Relaxed crystal structures

HoAgS2 (P43212), relaxed in r2SCANh:
{"group": "P4_32_12", "cell": {"a": 7.602, "c": 12.343}, "sites": [["Ag", "8b", 0.0179, 0.2645, 0.3159], ["Ho", "8b", 0.0007, 0.2496, 0.8723], ["S", "8b", 0.0189, 0.2312, 0.6509], ["S", "8b", 0.0208, 0.2709, 0.0932]]}

AgScSe2 (P212121), relaxed in r2SCANh:
{"group": "P2_12_12_1", "cell": {"a": 3.984, "b": 6.8, "c": 13.186}, "sites": [["Ag", "4a", 0.0225, 0.2131, 0.3823], ["Sc", "4a", 0.2274, 0.7196, 0.3694], ["Se", "4a", 0.2257, 0.577, 0.7255], ["Se", "4a", 0.2317, 0.9691, 0.531]]}

YAgTe2 (P-421m), relaxed in r2SCANh:
{"group": "P-42_1m", "cell": {"a": 7.165, "c": 4.662}, "sites": [["Ag", "2a", 0, 0, 0], ["Y", "2c", 0, 0.5, 0.2083], ["Te", "4e", 0.2016, 0.7016, 0.7201]]}

TmCuSe2 (P3m1), relaxed in r2SCANh:
{"group": "P3m1", "cell": {"a": 4.034, "c": 6.377}, "sites": [["Tm", "1a", 0, 0, 0], ["Cu", "1b", "1/3", "2/3", 0.3888], ["Se", "1b", "1/3", "2/3", 0.7681], ["Se", "1c", "2/3", "1/3", 0.2669]]}

TbCuTe2 (P3m1), relaxed in r2SCANh:
{"group": "P3m1", "cell": {"a": 4.351, "c": 6.908}, "sites": [["Tb", "1a", 0, 0, 0], ["Cu", "1b", "1/3", "2/3", 0.3751], ["Te", "1b", "1/3", "2/3", 0.7547], ["Te", "1c", "2/3", "1/3", 0.2753]]}

NdAgTe2 (P-421m), relaxed in r2SCANh:
{"group": "P-42_1m", "cell": {"a": 7.301, "c": 4.811}, "sites": [["Ag", "2a", 0, 0, 0], ["Nd", "2c", 0, 0.5, 0.2077], ["Te", "4e", 0.2019, 0.7019, 0.7246]]}

CuScS2 (P3m1), relaxed in r2SCANh:
{"group": "P3m1", "cell": {"a": 3.735, "c": 6.019}, "sites": [["Cu", "1a", 0, 0, 0], ["Sc", "1b", "1/3", "2/3", 0.402], ["S", "1a", 0, 0, 0.6244], ["S", "1c", "2/3", "1/3", 0.1457]]}

DyAgSe2 (P212121), relaxed in r2SCANh:
{"group": "P2_12_12_1", "cell": {"a": 4.225, "b": 6.819, "c": 13.751}, "sites": [["Ag", "4a", 0.0048, 0.2057, 0.3745], ["Dy", "4a", 0.2283, 0.7066, 0.3724], ["Se", "4a", 0.229, 0.5893, 0.7263], ["Se", "4a", 0.2338, 0.9896, 0.5261]]}

AgScS2 (R3m), relaxed in r2SCANh:
{"group": "R3m", "cell": {"a": 3.742, "c": 20.655}, "sites": [["Ag", "3a", 0, 0, 0], ["Sc", "3a", 0, 0, 0.1507], ["S", "3a", 0, 0, 0.4111], ["S", "3a", 0, 0, 0.8824]]}

LuCuS2 (P3m1), relaxed in r2SCANh:
{"group": "P3m1", "cell": {"a": 3.848, "c": 6.088}, "sites": [["Lu", "1a", 0, 0, 0], ["Cu", "1b", "1/3", "2/3", 0.3961], ["S", "1b", "1/3", "2/3", 0.7713], ["S", "1c", "2/3", "1/3", 0.2652]]}
